Relaxed structures from a DFT study of these cases:
- a Si dangling bond (backed by three Si, a model of the Pb1 centre) with As in place of the Si near the interface of SiO2 on Si(001)
- a Si dangling bond (backed by three Si, a model of the Pb1 centre) near the interface of SiO2 on Si(001)

They can include metastable forms and reference structures, such as a clean host or a free molecule. Learned potentials proposed many of the starting structures, and made any amorphous part.

A periodic cell (AsH5O86Si165), relaxed in HSE06:
257
Lattice="12.1738 0 0 0 12.1738 0 -0.3008 0.1299 29.8115" pbc="T T T"
O 0.966 8.34 0.034
O 5.986 6.098 0.137
Si 9.272 11.238 0.17
O 3.835 1.365 0.258
Si 2.467 8.953 0.418
As 6.973 10.527 0.467
Si 2.28 0.921 0.568
Si 4.5 5.559 0.647
O 10.317 10.083 0.552
Si 5.318 1.894 0.724
Si 7.467 6.657 0.698
Si 11.725 7.692 0.653
Si 11.912 3.915 0.765
Si 9.562 3.301 0.919
O 9.77 0.317 1.031
Si 2.336 10.979 1.703
Si 3.527 7.344 1.835
Si 6.16 0.048 1.948
Si 1.126 2.436 1.968
Si 12.106 5.881 2.002
Si 7.228 8.642 1.957
Si 10.895 9.431 1.961
Si 4.838 3.731 2.073
Si 8.421 4.992 2.055
Si 9.642 1.409 2.245
Si 5.336 8.031 3.242
Si 0.52 10.42 3.176
Si 4.196 11.554 3.155
Si 2.933 3.147 3.323
Si 1.774 6.647 3.272
Si 11.586 1.775 3.45
Si 6.65 4.294 3.42
Si 10.256 5.562 3.406
Si 9.047 9.094 3.378
Si 7.808 0.693 3.478
Si 3.561 1.224 4.562
Si 6.002 6.193 4.642
Si 1.128 8.552 4.553
Si 4.756 9.807 4.647
Si 10.881 3.675 4.694
Si 2.372 4.921 4.729
Si 8.449 10.966 4.702
Si -0.044 12.11 4.734
Si 7.203 2.496 4.808
Si 9.656 7.339 4.79
Si 1.79 0.612 6.016
Si 5.332 1.842 6.032
Si 0.526 4.305 6.047
Si 4.209 5.54 6.04
Si 11.53 7.973 6.034
Si 2.931 9.16 5.982
Si 6.597 10.371 6.029
Si 9.071 3.078 6.086
Si 7.801 6.736 6.075
Si 10.271 11.56 6.065
Si 9.673 1.235 7.405
Si 1.149 2.456 7.366
Si 4.778 3.686 7.384
Si 8.432 4.904 7.422
Si -0.068 6.133 7.394
Si 3.569 7.358 7.383
Si 7.206 8.561 7.421
Si 10.885 9.757 7.43
Si 2.36 10.971 7.384
Si 5.987 12.201 7.387
Si 7.825 0.642 8.736
Si 11.5 1.862 8.743
Si 2.958 3.084 8.739
Si 1.756 6.726 8.749
Si 6.601 4.273 8.761
Si 10.274 5.525 8.75
Si 5.389 7.941 8.772
Si 9.045 9.146 8.777
Si 0.535 10.399 8.762
Si 4.172 11.578 8.75
Si -0.074 0.059 10.116
Si 3.562 1.251 10.09
Si 7.233 2.461 10.114
Si 10.9 3.695 10.104
Si 2.373 4.9 10.111
Si 5.987 6.094 10.132
Si 9.639 7.306 10.136
Si 1.125 8.55 10.09
Si 4.785 9.769 10.116
Si 8.436 11.001 10.099
Si 5.391 1.848 11.443
Si 2.948 9.139 11.438
Si 1.746 0.666 11.478
Si 9.064 3.105 11.461
Si 0.568 4.278 11.469
Si 4.17 5.495 11.516
Si 7.816 6.677 11.504
Si 11.48 7.928 11.453
Si 6.61 10.4 11.457
Si 10.259 11.631 11.452
Si 9.679 1.301 12.817
Si 4.805 3.639 12.845
Si -0.034 6.103 12.803
Si 3.531 7.347 12.846
Si 7.187 8.55 12.776
Si 10.833 9.77 12.759
Si 2.33 10.963 12.759
Si 5.997 12.227 12.822
Si 1.186 2.486 12.889
Si 8.444 4.863 12.913
Si 8.989 9.202 14.104
Si 0.5 10.325 14.08
Si 4.139 11.556 14.117
Si 7.827 0.752 14.154
Si 11.495 1.903 14.206
Si 10.356 5.51 14.177
Si 1.736 6.696 14.24
Si 5.374 7.98 14.151
Si 3.049 3.014 14.282
Si 6.576 4.223 14.273
Si 9.718 7.405 15.415
Si 8.371 11.068 15.423
Si -0.1 12.151 15.409
Si 5.976 6.166 15.476
Si 1.053 8.545 15.547
Si 4.773 9.786 15.529
Si 3.589 1.098 15.616
Si 10.923 3.713 15.63
Si 2.502 4.895 15.595
Si 7.144 2.392 15.744
Si 7.943 6.598 16.634
Si 10.282 11.43 16.71
Si 1.777 0.098 16.795
Si 2.836 9.352 16.803
Si 6.438 10.929 16.755
Si 8.885 3.56 16.877
Si 0.685 4.317 16.923
Si 11.251 8.455 16.868
Si 5.531 1.041 16.991
Si 4.308 5.573 17.002
O 8.293 5.072 17.107
O 10.738 9.95 17.234
O 2.328 10.818 17.304
O 0.4 5.764 17.607
H 4.796 4.347 17.699
H 10.038 0.136 17.883
O 7.849 7.634 17.89
O 3.085 8.419 18.139
O 6.877 10.159 18.149
O 1.271 0.757 18.194
O 1.056 3.334 18.173
O 9.214 3.112 18.418
O 11.338 7.831 18.373
Si 4.154 7.299 18.641
Si 11.703 6.339 18.835
Si 7.032 8.682 18.797
O 5.547 8.069 18.95
Si 1.587 2.083 19.04
O 10.368 5.46 18.986
Si 4.604 1.326 19.206
O 3.198 2.178 19.239
Si 9.663 4.144 19.592
O 4.311 12.011 19.815
O 3.727 6.716 20.119
O 5.635 2.1 20.186
O 0.4 6.335 20.173
O 7.838 8.835 20.183
O 0.779 1.972 20.438
O 8.405 4.638 20.445
O 10.752 3.395 20.479
H 2.121 11.005 20.616
O 6.081 5.734 20.8
O 8.005 1.463 21.113
H 2.407 7.95 21.067
O 8.717 11.146 21.147
Si 3.455 11.389 21.071
O 10.59 0.866 21.159
Si 11.534 2.191 21.181
Si 4.706 6.355 21.381
Si 6.548 2.019 21.517
Si 7.268 4.921 21.53
Si 8.118 9.695 21.524
Si 9.114 0.434 21.68
Si 0.534 6.959 21.651
O 1.711 8.055 21.721
O 4.204 10.102 21.698
O 6.711 3.515 22.104
O 11.323 7.67 22.051
O 3.348 0.352 22.22
O 5.042 7.697 22.201
O 4.006 5.231 22.298
O 6.716 9.803 22.304
O 9.185 9.018 22.505
O 5.856 1.08 22.648
O 0.784 5.702 22.634
Si 5.231 9.252 22.593
O 11.777 2.659 22.709
O 7.771 5.816 22.781
Si 4.333 1.139 23.222
O 3.893 2.686 23.177
O 9.964 4.564 23.211
Si 10.384 8.236 23.218
O 9.04 0.518 23.297
Si 3.876 4.237 23.568
Si 11.006 3.509 23.848
Si 8.955 5.642 23.869
O 9.737 7.031 24.09
Si 1.079 5.318 24.164
O 11.267 9.15 24.226
O 4.993 9.419 24.193
O 2.459 4.515 24.27
O 11.317 0.246 24.48
Si 9.864 0.93 24.616
O 4.244 0.462 24.696
O -0.083 4.329 24.718
O 5.042 4.525 24.658
O 10.111 2.518 24.753
O 1.149 6.669 25.028
O 1.705 11.993 24.986
O 4.796 7.054 25.148
O 8.405 5.118 25.285
Si 5.432 8.505 25.46
O 7.055 8.493 25.619
Si 0.23 12.152 25.628
Si 11.175 9.371 25.836
Si 3.093 12.28 25.778
O 9.11 0.442 25.937
Si 4.944 5.614 25.852
O 9.586 9.417 26.11
O -0.247 10.742 26.303
Si 1.127 7.375 26.476
O 2.261 8.527 26.513
O 0.327 1.301 26.6
O 11.87 8.13 26.628
Si 8.068 9.271 26.624
O 2.919 1.395 26.75
O 6.279 5.738 26.737
O 3.314 11.009 26.744
Si 7.752 5.085 26.754
O 3.684 5.221 26.762
O 7.455 10.762 26.79
O 4.812 8.979 26.882
O 7.462 3.57 27.211
Si 8.273 12.094 27.197
Si 3.322 9.483 27.266
Si 1.57 1.924 27.48
O 1.757 3.546 27.639
O 1.401 6.204 27.581
O 7.282 1.058 27.743
Si 2.489 5.003 27.814
O 8.717 5.895 27.776
O 8.166 8.486 28.03
Si 7.295 2.523 28.418
O 9.251 11.694 28.419
Si 8.735 7.173 28.803
O 1.295 1.215 28.91
O 3.01 9.385 28.853
H -0.168 4.279 29.166
O 5.908 2.587 29.266
O 3.18 5.175 29.272
O 10.262 7.437 29.343
O 8.563 2.817 29.369
